Relaxed structures from a DFT study of HF adsorbed on bare Nb(110)

They can include metastable forms and reference structures, such as a clean host or a free molecule. Learned potentials proposed many of the starting structures, and made any amorphous part.

A slab (FHNb64), relaxed in r2SCAN+rVV10 with the first 32 atoms held:
66
Lattice="11.4108 0 0 -3.8036 10.7582 0 0 0 24" pbc="T T F"
Nb 0.951 1.345 5
Nb 3.804 1.345 5
Nb 6.656 1.345 5
Nb 9.509 1.345 5
Nb 0 4.034 5
Nb 2.853 4.034 5
Nb 5.705 4.034 5
Nb 8.558 4.034 5
Nb -0.951 6.724 5
Nb 1.902 6.724 5
Nb 4.755 6.724 5
Nb 7.607 6.724 5
Nb -1.902 9.413 5
Nb 0.951 9.413 5
Nb 3.804 9.413 5
Nb 6.656 9.413 5
Nb 0 0 7.329
Nb 2.853 0 7.329
Nb 5.705 0 7.329
Nb 8.558 0 7.329
Nb -0.951 2.689 7.329
Nb 1.902 2.689 7.329
Nb 4.755 2.689 7.329
Nb 7.607 2.689 7.329
Nb -1.902 5.379 7.329
Nb 0.951 5.379 7.329
Nb 3.804 5.379 7.329
Nb 6.656 5.379 7.329
Nb -2.853 8.069 7.329
Nb 0 8.069 7.329
Nb 2.853 8.069 7.329
Nb 5.705 8.069 7.329
Nb 0.952 1.347 9.656
Nb 3.806 1.347 9.656
Nb 9.509 1.346 9.661
Nb 6.655 1.351 9.667
Nb 0.002 4.037 9.656
Nb 2.853 4.035 9.662
Nb 5.696 4.042 9.672
Nb 8.556 4.034 9.663
Nb -0.945 6.725 9.666
Nb 1.912 6.717 9.672
Nb 4.751 6.718 9.675
Nb 7.609 6.722 9.656
Nb -1.901 9.414 9.661
Nb 0.951 9.412 9.664
Nb 3.802 9.415 9.657
Nb 6.657 9.415 9.656
Nb 0.003 0.005 11.892
Nb 2.854 0.002 11.893
Nb 5.704 0.003 11.896
Nb 8.565 0.002 11.897
Nb -0.949 2.691 11.894
Nb 1.909 2.7 11.875
Nb 4.758 2.686 11.884
Nb 7.63 2.68 11.903
Nb -1.899 5.378 11.896
Nb 0.947 5.381 11.884
Nb 6.669 5.389 11.884
Nb -2.852 8.075 11.897
Nb -0.017 8.087 11.903
Nb 2.86 8.082 11.884
Nb 5.708 8.072 11.876
Nb 3.8 5.373 12.029
H 4.588 6.486 14.035
F 4.057 5.735 14.36

A slab (FHNb64), relaxed in r2SCAN+rVV10 with the first 32 atoms held:
66
Lattice="11.4108 0 0 -3.8036 10.7582 0 0 0 24" pbc="T T F"
Nb 0.951 1.345 5
Nb 3.804 1.345 5
Nb 6.656 1.345 5
Nb 9.509 1.345 5
Nb 0 4.034 5
Nb 2.853 4.034 5
Nb 5.705 4.034 5
Nb 8.558 4.034 5
Nb -0.951 6.724 5
Nb 1.902 6.724 5
Nb 4.755 6.724 5
Nb 7.607 6.724 5
Nb -1.902 9.413 5
Nb 0.951 9.413 5
Nb 3.804 9.413 5
Nb 6.656 9.413 5
Nb 0 0 7.329
Nb 2.853 0 7.329
Nb 5.705 0 7.329
Nb 8.558 0 7.329
Nb -0.951 2.689 7.329
Nb 1.902 2.689 7.329
Nb 4.755 2.689 7.329
Nb 7.607 2.689 7.329
Nb -1.902 5.379 7.329
Nb 0.951 5.379 7.329
Nb 3.804 5.379 7.329
Nb 6.656 5.379 7.329
Nb -2.853 8.069 7.329
Nb 0 8.069 7.329
Nb 2.853 8.069 7.329
Nb 5.705 8.069 7.329
Nb 0.951 1.345 9.662
Nb 6.655 1.345 9.664
Nb 9.511 1.348 9.656
Nb 3.795 1.352 9.672
Nb 0.01 4.028 9.672
Nb 2.849 4.029 9.676
Nb 5.708 4.032 9.657
Nb 8.565 4.035 9.666
Nb -0.95 6.722 9.663
Nb 1.899 6.726 9.657
Nb 4.755 6.725 9.657
Nb 7.608 6.725 9.66
Nb -1.899 9.416 9.656
Nb 0.95 9.42 9.666
Nb 3.804 9.414 9.661
Nb 6.658 9.416 9.656
Nb 0.008 0.011 11.876
Nb 8.561 0.001 11.894
Nb 4.766 2.701 11.884
Nb 7.611 2.689 11.895
Nb 10.457 2.691 11.883
Nb 0.957 5.394 11.883
Nb 3.806 5.382 11.876
Nb 6.657 5.386 11.897
Nb 9.492 5.398 11.903
Nb -2.852 8.071 11.894
Nb -0.002 8.072 11.895
Nb 2.859 8.071 11.897
Nb 5.709 8.073 11.892
Nb 1.926 10.748 11.903
Nb -0.949 10.756 11.884
Nb 1.898 2.684 12.03
H 2.686 3.797 14.039
F 2.152 3.046 14.359

A slab (FHNb64), relaxed in r2SCAN+rVV10 with the first 32 atoms held:
66
Lattice="11.4108 0 0 -3.8036 10.7582 0 0 0 24" pbc="T T F"
Nb 0.951 1.345 5
Nb 3.804 1.345 5
Nb 6.656 1.345 5
Nb 9.509 1.345 5
Nb 0 4.034 5
Nb 2.853 4.034 5
Nb 5.705 4.034 5
Nb 8.558 4.034 5
Nb -0.951 6.724 5
Nb 1.902 6.724 5
Nb 4.755 6.724 5
Nb 7.607 6.724 5
Nb -1.902 9.413 5
Nb 0.951 9.413 5
Nb 3.804 9.413 5
Nb 6.656 9.413 5
Nb 0 0 7.329
Nb 2.853 0 7.329
Nb 5.705 0 7.329
Nb 8.558 0 7.329
Nb -0.951 2.689 7.329
Nb 1.902 2.689 7.329
Nb 4.755 2.689 7.329
Nb 7.607 2.689 7.329
Nb -1.902 5.379 7.329
Nb 0.951 5.379 7.329
Nb 3.804 5.379 7.329
Nb 6.656 5.379 7.329
Nb -2.853 8.069 7.329
Nb 0 8.069 7.329
Nb 2.853 8.069 7.329
Nb 5.705 8.069 7.329
Nb 0.973 1.336 9.639
Nb 9.553 1.313 9.632
Nb -0.002 4.034 9.65
Nb -0.975 6.734 9.645
Nb 1.859 6.754 9.642
Nb -1.9 9.412 9.641
Nb 0.933 9.431 9.646
Nb 6.671 9.394 9.639
Nb 6.668 1.327 9.666
Nb 3.822 1.359 9.685
Nb 5.705 4.034 9.736
Nb 8.579 4.029 9.666
Nb 2.822 4.05 9.699
Nb 4.728 6.746 9.7
Nb 7.599 6.701 9.684
Nb 3.803 9.415 9.65
Nb 7.763 2.579 11.846
Nb 2.883 0.029 11.89
Nb -0.852 2.625 11.898
Nb 1.841 2.698 11.879
Nb -1.894 5.373 11.904
Nb 0.851 5.439 11.905
Nb 3.585 5.53 11.91
Nb 8.541 8.027 11.889
Nb -0.092 8.133 11.904
Nb 2.762 8.14 11.905
Nb 5.676 8.122 11.879
Nb -3.747 10.716 11.9
Nb 4.846 10.686 11.898
Nb 1.908 10.755 11.903
Nb 4.821 2.71 11.988
Nb 6.661 5.305 11.988
H 6.541 3.437 12.977
F 4.842 4.647 13.33

A slab (FHNb64), relaxed in r2SCAN+rVV10 with the first 32 atoms held:
66
Lattice="11.4108 0 0 -3.8036 10.7582 0 0 0 24" pbc="T T F"
Nb 0.951 1.345 5
Nb 3.804 1.345 5
Nb 6.656 1.345 5
Nb 9.509 1.345 5
Nb 0 4.034 5
Nb 2.853 4.034 5
Nb 5.705 4.034 5
Nb 8.558 4.034 5
Nb -0.951 6.724 5
Nb 1.902 6.724 5
Nb 4.755 6.724 5
Nb 7.607 6.724 5
Nb -1.902 9.413 5
Nb 0.951 9.413 5
Nb 3.804 9.413 5
Nb 6.656 9.413 5
Nb 0 0 7.329
Nb 2.853 0 7.329
Nb 5.705 0 7.329
Nb 8.558 0 7.329
Nb -0.951 2.689 7.329
Nb 1.902 2.689 7.329
Nb 4.755 2.689 7.329
Nb 7.607 2.689 7.329
Nb -1.902 5.379 7.329
Nb 0.951 5.379 7.329
Nb 3.804 5.379 7.329
Nb 6.656 5.379 7.329
Nb -2.853 8.069 7.329
Nb 0 8.069 7.329
Nb 2.853 8.069 7.329
Nb 5.705 8.069 7.329
Nb 6.662 1.341 9.639
Nb 0.93 1.365 9.648
Nb 9.494 1.35 9.64
Nb -0.008 4.047 9.638
Nb 5.722 4.018 9.649
Nb 8.558 4.036 9.642
Nb 3.805 1.342 9.677
Nb 2.861 4.03 9.671
Nb -0.956 6.727 9.66
Nb 1.911 6.726 9.699
Nb 4.772 6.709 9.667
Nb 7.612 6.723 9.656
Nb -1.914 9.427 9.673
Nb 0.951 9.415 9.713
Nb 3.812 9.403 9.665
Nb 6.648 9.415 9.659
Nb 11.359 0.047 11.89
Nb 2.739 0.09 11.881
Nb 4.791 2.645 11.907
Nb 1.872 2.709 11.889
Nb 7.603 2.668 11.887
Nb 10.44 2.726 11.875
Nb 3.875 5.338 11.901
Nb 6.715 5.34 11.903
Nb -1.894 5.399 11.883
Nb 0.96 5.409 11.914
Nb 5.737 8.033 11.902
Nb 8.54 8.088 11.9
Nb 4.741 10.744 11.869
Nb 5.73 0.005 11.959
Nb 2.91 8.021 11.97
Nb -0.054 8.1 11.951
H 2.46 6.311 12.986
F 1.392 9.078 13.308

A slab (FHNb64), relaxed in rev-vdW-DF2 with the first 32 atoms held:
66
Lattice="11.4062 0 0 -3.8021 10.7539 0 0 0 23.9904" pbc="T T F"
Nb 0.951 1.345 4.998
Nb 3.803 1.345 4.998
Nb 6.653 1.345 4.998
Nb 9.505 1.345 4.998
Nb 0 4.032 4.998
Nb 2.852 4.032 4.998
Nb 5.703 4.032 4.998
Nb 8.555 4.032 4.998
Nb -0.951 6.721 4.998
Nb 1.901 6.721 4.998
Nb 4.753 6.721 4.998
Nb 7.604 6.721 4.998
Nb -1.901 9.409 4.998
Nb 0.951 9.409 4.998
Nb 3.803 9.409 4.998
Nb 6.653 9.409 4.998
Nb 0 0 7.326
Nb 2.852 0 7.326
Nb 5.703 0 7.326
Nb 8.555 0 7.326
Nb -0.951 2.688 7.326
Nb 1.901 2.688 7.326
Nb 4.753 2.688 7.326
Nb 7.604 2.688 7.326
Nb -1.901 5.377 7.326
Nb 0.951 5.377 7.326
Nb 3.803 5.377 7.326
Nb 6.653 5.377 7.326
Nb -2.852 8.066 7.326
Nb 0 8.066 7.326
Nb 2.852 8.066 7.326
Nb 5.703 8.066 7.326
Nb 0.952 1.346 9.662
Nb 3.804 1.346 9.662
Nb 9.505 1.346 9.666
Nb 6.652 1.351 9.67
Nb 0.002 4.036 9.662
Nb 2.852 4.032 9.664
Nb 5.694 4.041 9.675
Nb 8.553 4.034 9.668
Nb -0.944 6.723 9.67
Nb 1.911 6.715 9.675
Nb 4.749 6.716 9.678
Nb 7.606 6.72 9.663
Nb -1.899 9.41 9.666
Nb 0.951 9.409 9.669
Nb 3.8 9.412 9.663
Nb 6.654 9.412 9.662
Nb 0.003 0.005 11.899
Nb 2.854 0.002 11.9
Nb 5.702 0.004 11.902
Nb 8.561 0.004 11.903
Nb -0.949 2.69 11.899
Nb 1.908 2.697 11.888
Nb 4.754 2.687 11.895
Nb 7.619 2.686 11.908
Nb -1.897 5.379 11.901
Nb 0.95 5.377 11.894
Nb 6.666 5.388 11.894
Nb -2.849 8.072 11.903
Nb -0.007 8.079 11.909
Nb 2.858 8.081 11.894
Nb 5.705 8.071 11.887
Nb 3.798 5.372 12.01
H 4.61 6.519 14.034
F 4.078 5.767 14.392

A slab (FHNb64), relaxed in vdW-DF2 with the first 32 atoms held:
66
Lattice="11.7131 0 0 -3.9044 11.0433 0 0 0 24.636" pbc="T T F"
Nb 0.976 1.381 5.133
Nb 3.905 1.381 5.133
Nb 6.832 1.381 5.133
Nb 9.761 1.381 5.133
Nb 0 4.141 5.133
Nb 2.929 4.141 5.133
Nb 5.856 4.141 5.133
Nb 8.785 4.141 5.133
Nb -0.976 6.902 5.133
Nb 1.952 6.902 5.133
Nb 4.881 6.902 5.133
Nb 7.809 6.902 5.133
Nb -1.952 9.662 5.133
Nb 0.976 9.662 5.133
Nb 3.905 9.662 5.133
Nb 6.832 9.662 5.133
Nb 0 0 7.523
Nb 2.929 0 7.523
Nb 5.856 0 7.523
Nb 8.785 0 7.523
Nb -0.976 2.76 7.523
Nb 1.952 2.76 7.523
Nb 4.881 2.76 7.523
Nb 7.809 2.76 7.523
Nb -1.952 5.521 7.523
Nb 0.976 5.521 7.523
Nb 3.905 5.521 7.523
Nb 6.832 5.521 7.523
Nb -2.929 8.283 7.523
Nb 0 8.283 7.523
Nb 2.929 8.283 7.523
Nb 5.856 8.283 7.523
Nb 0.977 1.381 9.918
Nb 3.906 1.381 9.918
Nb 6.832 1.386 9.925
Nb 9.761 1.381 9.922
Nb 0.001 4.143 9.918
Nb 2.929 4.142 9.923
Nb 5.848 4.147 9.928
Nb 8.783 4.141 9.922
Nb -0.971 6.903 9.925
Nb 1.96 6.896 9.928
Nb 4.876 6.896 9.933
Nb 7.81 6.902 9.919
Nb -1.951 9.663 9.922
Nb 0.976 9.662 9.923
Nb 3.903 9.664 9.919
Nb 6.833 9.665 9.918
Nb 0.001 0.002 12.207
Nb 2.929 -0.001 12.209
Nb 5.856 0.002 12.21
Nb 8.791 0.002 12.212
Nb -0.976 2.76 12.208
Nb 1.957 2.767 12.196
Nb 4.882 2.757 12.2
Nb 7.822 2.756 12.213
Nb -1.95 5.522 12.209
Nb 0.973 5.521 12.199
Nb 6.844 5.532 12.199
Nb -2.927 8.288 12.212
Nb -0.009 8.294 12.214
Nb 2.935 8.297 12.199
Nb 5.857 8.285 12.202
Nb 3.901 5.518 12.303
H 4.702 6.65 14.572
F 4.168 5.894 14.86

A slab (FHNb64), relaxed in RPBE with the first 32 atoms held:
66
Lattice="11.5317 0 0 -3.8439 10.8722 0 0 0 24.2544" pbc="T T F"
Nb 0.961 1.359 5.053
Nb 3.844 1.359 5.053
Nb 6.727 1.359 5.053
Nb 9.61 1.359 5.053
Nb 0 4.077 5.053
Nb 2.883 4.077 5.053
Nb 5.766 4.077 5.053
Nb 8.649 4.077 5.053
Nb -0.961 6.795 5.053
Nb 1.922 6.795 5.053
Nb 4.805 6.795 5.053
Nb 7.688 6.795 5.053
Nb -1.922 9.513 5.053
Nb 0.961 9.513 5.053
Nb 3.844 9.513 5.053
Nb 6.727 9.513 5.053
Nb 0 0 7.407
Nb 2.883 0 7.407
Nb 5.766 0 7.407
Nb 8.649 0 7.407
Nb -0.961 2.717 7.407
Nb 1.922 2.717 7.407
Nb 4.805 2.717 7.407
Nb 7.688 2.717 7.407
Nb -1.922 5.436 7.407
Nb 0.961 5.436 7.407
Nb 3.844 5.436 7.407
Nb 6.727 5.436 7.407
Nb -2.883 8.155 7.407
Nb 0 8.155 7.407
Nb 2.883 8.155 7.407
Nb 5.766 8.155 7.407
Nb 0.962 1.36 9.764
Nb 3.846 1.36 9.765
Nb 6.726 1.363 9.771
Nb 9.61 1.36 9.767
Nb 0.001 4.079 9.765
Nb 2.885 4.079 9.773
Nb 5.759 4.082 9.775
Nb 8.647 4.077 9.768
Nb -0.958 6.796 9.771
Nb 1.929 6.791 9.775
Nb 4.801 6.79 9.777
Nb 7.687 6.795 9.765
Nb -1.921 9.514 9.767
Nb 0.961 9.512 9.769
Nb 3.844 9.513 9.765
Nb 6.728 9.515 9.762
Nb 0 0.001 12.011
Nb 5.766 0 12.013
Nb 8.656 0 12.014
Nb 1.924 2.72 12
Nb 4.807 2.711 12.006
Nb 7.7 2.713 12.016
Nb 10.569 2.718 12.012
Nb -1.922 5.437 12.012
Nb 0.956 5.435 12.005
Nb 6.731 5.448 12.007
Nb -2.884 8.16 12.014
Nb -0.009 8.165 12.017
Nb 2.893 8.162 12.007
Nb 5.766 8.156 12.006
Nb -0.96 10.87 12.014
Nb 3.844 5.437 12.096
H 4.633 6.551 14.335
F 4.135 5.847 14.768

A slab (FHNb64), relaxed in rev-vdW-DF2 with the first 32 atoms held:
66
Lattice="11.4062 0 0 -3.8021 10.7539 0 0 0 23.9904" pbc="T T F"
Nb 0.951 1.345 4.998
Nb 3.803 1.345 4.998
Nb 6.653 1.345 4.998
Nb 9.505 1.345 4.998
Nb 0 4.032 4.998
Nb 2.852 4.032 4.998
Nb 5.703 4.032 4.998
Nb 8.555 4.032 4.998
Nb -0.951 6.721 4.998
Nb 1.901 6.721 4.998
Nb 4.753 6.721 4.998
Nb 7.604 6.721 4.998
Nb -1.901 9.409 4.998
Nb 0.951 9.409 4.998
Nb 3.803 9.409 4.998
Nb 6.653 9.409 4.998
Nb 0 0 7.326
Nb 2.852 0 7.326
Nb 5.703 0 7.326
Nb 8.555 0 7.326
Nb -0.951 2.688 7.326
Nb 1.901 2.688 7.326
Nb 4.753 2.688 7.326
Nb 7.604 2.688 7.326
Nb -1.901 5.377 7.326
Nb 0.951 5.377 7.326
Nb 3.803 5.377 7.326
Nb 6.653 5.377 7.326
Nb -2.852 8.066 7.326
Nb 0 8.066 7.326
Nb 2.852 8.066 7.326
Nb 5.703 8.066 7.326
Nb 6.657 1.341 9.644
Nb 9.492 1.349 9.646
Nb -0.008 4.045 9.644
Nb 8.555 4.035 9.649
Nb 3.803 1.341 9.68
Nb 0.933 1.362 9.655
Nb 2.859 4.029 9.674
Nb 5.719 4.017 9.654
Nb -0.956 6.726 9.664
Nb 1.91 6.724 9.701
Nb 4.768 6.707 9.671
Nb 7.607 6.721 9.661
Nb -1.912 9.421 9.675
Nb 0.951 9.411 9.718
Nb 3.808 9.402 9.668
Nb 6.645 9.411 9.663
Nb 11.357 0.042 11.895
Nb 2.745 0.081 11.885
Nb 4.784 2.648 11.912
Nb 1.87 2.712 11.895
Nb 7.601 2.667 11.891
Nb 10.44 2.722 11.882
Nb 3.871 5.333 11.906
Nb 6.705 5.343 11.908
Nb -1.894 5.398 11.889
Nb 0.955 5.407 11.921
Nb 5.726 8.034 11.908
Nb 8.537 8.084 11.904
Nb 4.737 10.737 11.878
Nb 5.718 0.011 11.964
Nb 2.905 8.02 11.97
Nb -0.057 8.098 11.958
H 2.462 6.306 12.997
F 1.413 9.065 13.339

A slab (FHNb64), relaxed in vdW-DF2 with the first 32 atoms held:
66
Lattice="11.7131 0 0 -3.9044 11.0433 0 0 0 24.636" pbc="T T F"
Nb 0.976 1.381 5.133
Nb 3.905 1.381 5.133
Nb 6.832 1.381 5.133
Nb 9.761 1.381 5.133
Nb 0 4.141 5.133
Nb 2.929 4.141 5.133
Nb 5.856 4.141 5.133
Nb 8.785 4.141 5.133
Nb -0.976 6.902 5.133
Nb 1.952 6.902 5.133
Nb 4.881 6.902 5.133
Nb 7.809 6.902 5.133
Nb -1.952 9.662 5.133
Nb 0.976 9.662 5.133
Nb 3.905 9.662 5.133
Nb 6.832 9.662 5.133
Nb 0 0 7.523
Nb 2.929 0 7.523
Nb 5.856 0 7.523
Nb 8.785 0 7.523
Nb -0.976 2.76 7.523
Nb 1.952 2.76 7.523
Nb 4.881 2.76 7.523
Nb 7.809 2.76 7.523
Nb -1.952 5.521 7.523
Nb 0.976 5.521 7.523
Nb 3.905 5.521 7.523
Nb 6.832 5.521 7.523
Nb -2.929 8.283 7.523
Nb 0 8.283 7.523
Nb 2.929 8.283 7.523
Nb 5.856 8.283 7.523
Nb 0.957 1.399 9.909
Nb 3.906 1.378 9.935
Nb 6.836 1.377 9.902
Nb 9.747 1.386 9.902
Nb 2.936 4.139 9.928
Nb 5.872 4.125 9.911
Nb 8.785 4.143 9.906
Nb -0.008 4.155 9.899
Nb -0.981 6.906 9.92
Nb 4.897 6.886 9.925
Nb 7.814 6.901 9.918
Nb -1.963 9.673 9.93
Nb 3.911 9.653 9.923
Nb 6.824 9.665 9.919
Nb 1.962 6.905 9.957
Nb 0.976 9.664 9.973
Nb 11.664 0.045 12.201
Nb 2.818 0.085 12.189
Nb 4.914 2.716 12.219
Nb 7.801 2.736 12.199
Nb -0.989 2.799 12.188
Nb 1.919 2.786 12.201
Nb -1.937 5.548 12.198
Nb 3.979 5.476 12.213
Nb 6.885 5.483 12.213
Nb 0.987 5.552 12.231
Nb 5.877 8.25 12.213
Nb 8.776 8.301 12.213
Nb 4.861 11.024 12.182
Nb 5.876 0.009 12.274
Nb 3.007 8.216 12.283
Nb -0.072 8.317 12.265
H 2.54 6.464 13.303
F 1.455 9.295 13.659

A slab (FHNb64), relaxed in RPBE with the first 32 atoms held:
66
Lattice="11.5317 0 0 -3.8439 10.8722 0 0 0 24.2544" pbc="T T F"
Nb 0.961 1.359 5.053
Nb 3.844 1.359 5.053
Nb 6.727 1.359 5.053
Nb 9.61 1.359 5.053
Nb 0 4.077 5.053
Nb 2.883 4.077 5.053
Nb 5.766 4.077 5.053
Nb 8.649 4.077 5.053
Nb -0.961 6.795 5.053
Nb 1.922 6.795 5.053
Nb 4.805 6.795 5.053
Nb 7.688 6.795 5.053
Nb -1.922 9.513 5.053
Nb 0.961 9.513 5.053
Nb 3.844 9.513 5.053
Nb 6.727 9.513 5.053
Nb 0 0 7.407
Nb 2.883 0 7.407
Nb 5.766 0 7.407
Nb 8.649 0 7.407
Nb -0.961 2.717 7.407
Nb 1.922 2.717 7.407
Nb 4.805 2.717 7.407
Nb 7.688 2.717 7.407
Nb -1.922 5.436 7.407
Nb 0.961 5.436 7.407
Nb 3.844 5.436 7.407
Nb 6.727 5.436 7.407
Nb -2.883 8.155 7.407
Nb 0 8.155 7.407
Nb 2.883 8.155 7.407
Nb 5.766 8.155 7.407
Nb 6.732 1.355 9.746
Nb 9.596 1.363 9.747
Nb -0.008 4.089 9.745
Nb 0.942 1.377 9.756
Nb 3.845 1.356 9.781
Nb 2.89 4.074 9.776
Nb 5.781 4.061 9.757
Nb 8.649 4.079 9.751
Nb -0.965 6.798 9.766
Nb 1.929 6.799 9.801
Nb 4.819 6.782 9.772
Nb 7.692 6.795 9.764
Nb -1.932 9.525 9.778
Nb 0.961 9.514 9.822
Nb 3.849 9.505 9.771
Nb 6.719 9.514 9.766
Nb 11.483 0.044 12.009
Nb 2.769 0.088 11.995
Nb 1.892 2.74 12.01
Nb 4.839 2.673 12.021
Nb 7.681 2.695 12.004
Nb 10.556 2.753 11.993
Nb 3.907 5.402 12.016
Nb 6.778 5.4 12.018
Nb -1.912 5.461 12.001
Nb 0.972 5.467 12.032
Nb 5.785 8.121 12.017
Nb 8.639 8.171 12.016
Nb 4.789 10.855 11.988
Nb 5.788 0.008 12.081
Nb 2.934 8.102 12.089
Nb -0.055 8.184 12.075
H 2.493 6.371 13.11
F 1.417 9.172 13.489
